Relaxed structures: R-3m RbDyS2(11-20) on Fd-3m Si(111)

2 cells of RbDyS2(11-20) on 8 of Si(111), with [1-10-1] along [10-1]; the film is strained by −0.5% and −3.6% in the plane and +0.9% along its normal. The learned potential PET-MAD placed the film on the substrate, for up to three pairs of terminations. DFT then relaxed up to 6 Å on each side of the interface, with the rest of the substrate held and the rest of the film rigid, and the same atoms of each slab alone.

The interface (18 Dy, 8 H, 18 Rb, 36 S and 128 Si atoms), relaxed in r2SCAN+rVV10:
208
Lattice="-7.6806 0 0 3.8403 -13.3032 0 0 0 57.6" pbc="T T F"
H -3.829 -13.297 7.226
H 0.012 -13.297 7.226
H -1.909 -9.972 7.226
H 1.932 -9.972 7.226
H -3.829 -6.646 7.226
H 0.012 -6.646 7.226
H -5.749 -3.32 7.226
H -1.909 -3.32 7.226
Si -3.832 -13.299 8.72
Si 0.009 -13.299 8.72
Si -1.912 -9.973 8.72
Si 1.929 -9.973 8.72
Si -3.832 -6.648 8.72
Si 0.009 -6.648 8.72
Si -5.752 -3.322 8.72
Si -1.912 -3.322 8.72
Si -1.913 -12.192 9.476
Si 1.928 -12.192 9.476
Si -3.833 -8.866 9.476
Si 0.008 -8.866 9.476
Si -5.753 -5.54 9.476
Si -1.913 -5.54 9.476
Si -3.833 -2.215 9.476
Si 0.008 -2.215 9.476
Si -1.911 -12.191 11.825
Si 1.929 -12.191 11.825
Si -3.831 -8.865 11.825
Si 0.009 -8.865 11.825
Si -5.751 -5.539 11.825
Si -1.911 -5.539 11.825
Si -3.831 -2.214 11.825
Si 0.009 -2.214 11.825
Si -3.831 -11.083 12.605
Si 0.01 -11.083 12.605
Si -1.911 -7.757 12.605
Si 1.93 -7.757 12.605
Si -3.831 -4.431 12.605
Si 0.01 -4.431 12.605
Si -5.751 -1.106 12.605
Si -1.911 -1.106 12.605
Si -3.84 -11.086 14.952
Si 0 -11.086 14.952
Si -1.92 -7.76 14.952
Si 1.92 -7.76 14.952
Si -3.84 -4.434 14.952
Si 0 -4.434 14.952
Si -5.76 -1.109 14.952
Si -1.92 -1.109 14.952
Si -1.92 -9.977 15.736
Si 1.92 -9.977 15.736
Si -3.84 -6.652 15.736
Si 0 -6.652 15.736
Si -5.76 -3.326 15.736
Si -1.92 -3.326 15.736
Si -3.84 0 15.736
Si 0 0 15.736
Si -1.92 -9.977 18.087
Si 1.92 -9.977 18.087
Si -3.84 -6.652 18.087
Si 0 -6.652 18.087
Si -5.76 -3.326 18.087
Si -1.92 -3.326 18.087
Si -3.84 0 18.087
Si 0 0 18.087
Si -1.92 -12.195 18.871
Si 1.92 -12.195 18.871
Si -3.84 -8.869 18.871
Si 0 -8.869 18.871
Si -5.76 -5.543 18.871
Si -1.92 -5.543 18.871
Si -3.84 -2.217 18.871
Si 0 -2.217 18.871
Si -1.92 -12.195 21.223
Si 1.92 -12.195 21.223
Si -3.84 -8.869 21.223
Si 0 -8.869 21.223
Si -5.76 -5.543 21.223
Si -1.92 -5.543 21.223
Si -3.84 -2.217 21.223
Si 0 -2.217 21.223
Si -3.84 -11.086 22.007
Si 0 -11.086 22.007
Si -1.92 -7.76 22.007
Si 1.92 -7.76 22.007
Si -3.84 -4.434 22.007
Si 0 -4.434 22.007
Si -5.76 -1.109 22.007
Si -1.92 -1.109 22.007
Si -3.84 -11.086 24.359
Si 0 -11.086 24.359
Si -1.92 -7.76 24.359
Si 1.92 -7.76 24.359
Si -3.84 -4.434 24.359
Si 0 -4.434 24.359
Si -5.76 -1.109 24.359
Si -1.92 -1.109 24.359
Si -1.92 -9.977 25.142
Si 1.92 -9.977 25.142
Si -3.84 -6.652 25.142
Si 0 -6.652 25.142
Si -5.76 -3.326 25.142
Si -1.92 -3.326 25.142
Si -3.84 0 25.142
Si 0 0 25.142
Si -0.036 -13.3 27.503
Si -1.937 -9.987 27.512
Si 1.881 -9.947 27.493
Si 0.014 -6.665 27.497
Si -3.787 -6.632 27.497
Si -5.711 -3.312 27.489
Si -1.864 -3.332 27.5
Si -0.045 -0.016 27.496
Si 1.879 -12.164 28.234
Si -3.857 -8.855 28.244
Si -5.732 -5.538 28.216
Si -1.996 -12.212 28.311
Si -0.045 -8.863 28.35
Si -1.856 -5.533 28.337
Si -3.772 -2.215 28.274
Si 0.056 -2.227 28.309
Si -5.646 -5.543 30.534
Si 1.759 -12.168 30.552
Si -3.949 -8.757 30.579
Si -3.591 -2.179 30.608
Si -1.987 -12.151 30.708
Si -0.053 -8.916 30.73
Si -1.865 -5.489 30.726
Si 0.036 -2.156 30.683
Si -4.07 -10.968 31.327
Si -5.587 -1.177 31.33
Si -2.022 -7.736 31.437
Si 0.181 -4.405 31.413
Si 1.851 -7.704 31.515
Si -3.789 -4.379 31.485
Si -0.1 -11.154 31.611
Si -1.777 -0.921 31.562
S -4.565 -10.731 33.503
S -4.976 -1.365 33.49
S -2.514 -7.622 33.629
S 0.681 -4.451 33.618
Dy -4.771 -6.023 33.671
Dy -2.719 -12.596 33.761
Rb -1.989 -2.911 33.898
Rb 0.172 -9.181 34.044
Rb 1.031 -12.717 34.979
S -1.68 -11.165 35.749
Dy -3.669 -9.299 35.689
Dy -5.835 -2.722 35.681
S -0.074 -0.812 35.69
S 1.997 -7.533 35.792
Rb -0.909 -6.015 35.8
S -3.803 -4.49 35.767
S 2.858 -10.837 37.633
S -4.662 -1.192 37.629
Dy -2.824 -12.669 37.736
S -2.666 -7.822 37.749
Rb -1.895 -2.628 37.713
Rb 0.106 -9.372 37.769
Dy -4.736 -6.004 37.769
S 0.862 -4.204 37.753
Rb 1.021 -12.66 39.763
S -1.746 -11.13 39.762
Dy -3.778 -9.338 39.762
S 1.87 -7.539 39.764
Rb -0.899 -6.008 39.763
S -3.667 -4.479 39.762
Dy -5.698 -2.686 39.762
S -0.05 -0.888 39.764
Dy -2.817 -12.664 41.801
S 2.83 -10.865 41.803
Rb 0.061 -9.334 41.802
S -2.707 -7.804 41.801
Dy -4.737 -6.012 41.801
S 0.91 -4.213 41.803
Rb -1.859 -2.683 41.802
S -4.627 -1.153 41.801
Rb 1.021 -12.66 43.841
S -1.746 -11.13 43.841
Dy -3.778 -9.338 43.84
S 1.87 -7.539 43.842
Rb -0.899 -6.008 43.841
S -3.667 -4.479 43.841
Dy -5.698 -2.686 43.84
S -0.05 -0.888 43.842
Dy -2.817 -12.662 45.821
Dy -4.737 -6.011 45.821
S 2.854 -10.855 45.903
Rb 0.064 -9.336 45.853
S -2.729 -7.817 45.901
S 0.934 -4.203 45.903
Rb -1.856 -2.684 45.853
S -4.649 -1.165 45.901
S -1.683 -11.071 47.878
S 1.812 -7.602 47.882
S -3.604 -4.419 47.878
S -0.108 -0.95 47.882
Rb 1.025 -12.663 48.017
Rb -0.896 -6.012 48.017
Dy -3.775 -9.337 48.069
Dy -5.695 -2.685 48.069
Dy -2.814 -12.663 49.59
Dy -4.734 -6.012 49.59
S 2.94 -10.99 50.027
S -2.807 -7.686 50.03
S 1.02 -4.338 50.027
S -4.727 -1.034 50.03
Rb 0.063 -9.339 50.364
Rb -1.857 -2.687 50.364

The strained slab of R-3m RbDyS2(11-20) alone (18 Dy, 18 Rb and 36 S atoms), relaxed in r2SCAN+rVV10:
72
Lattice="-7.6806 0 0 3.8403 -13.3032 0 0 0 30.24" pbc="T T F"
Rb 0.081 -9.311 6.563
Rb -1.839 -2.659 6.563
S 2.958 -10.955 6.914
S -2.795 -7.666 6.913
S 1.038 -4.303 6.914
S -4.715 -1.014 6.913
Dy -2.798 -12.636 7.35
Dy -4.719 -5.984 7.35
Rb 1.041 -12.636 8.919
Dy -3.759 -9.31 8.856
Rb -0.879 -5.985 8.919
Dy -5.679 -2.659 8.856
S -1.673 -11.057 9.052
S 1.835 -7.564 9.051
S -3.593 -4.405 9.052
S -0.085 -0.912 9.051
S 2.873 -10.823 11.028
S -2.712 -7.797 11.029
S 0.953 -4.171 11.028
S -4.632 -1.145 11.029
Dy -2.8 -12.636 11.118
Rb 0.081 -9.309 11.069
Dy -4.72 -5.985 11.118
Rb -1.839 -2.657 11.069
Rb 1.04 -12.634 13.08
S -1.728 -11.104 13.08
Dy -3.759 -9.312 13.08
S 1.888 -7.513 13.082
Rb -0.881 -5.982 13.08
S -3.649 -4.452 13.08
Dy -5.68 -2.66 13.08
S -0.032 -0.861 13.082
Dy -2.799 -12.637 15.119
S 2.848 -10.839 15.121
Rb 0.079 -9.308 15.12
S -2.689 -7.778 15.119
Dy -4.719 -5.986 15.119
S 0.928 -4.187 15.121
Rb -1.841 -2.656 15.12
S -4.609 -1.127 15.119
Rb 1.04 -12.634 17.159
S -1.728 -11.104 17.159
Dy -3.759 -9.312 17.158
S 1.888 -7.513 17.16
Rb -0.881 -5.982 17.159
S -3.649 -4.452 17.159
Dy -5.68 -2.66 17.158
S -0.032 -0.861 17.16
Dy -2.799 -12.636 19.139
Dy -4.719 -5.984 19.139
S 2.872 -10.828 19.221
Rb 0.082 -9.309 19.171
S -2.711 -7.791 19.218
S 0.952 -4.177 19.221
Rb -1.838 -2.658 19.171
S -4.631 -1.139 19.218
S -1.665 -11.045 21.196
S 1.83 -7.575 21.2
S -3.586 -4.393 21.196
S -0.09 -0.924 21.2
Rb 1.043 -12.637 21.335
Rb -0.878 -5.985 21.335
Dy -3.756 -9.311 21.387
Dy -5.677 -2.659 21.387
Dy -2.796 -12.637 22.908
Dy -4.716 -5.986 22.908
S 2.958 -10.964 23.345
S -2.789 -7.66 23.348
S 1.038 -4.312 23.345
S -4.709 -1.008 23.348
Rb 0.082 -9.312 23.682
Rb -1.839 -2.661 23.682
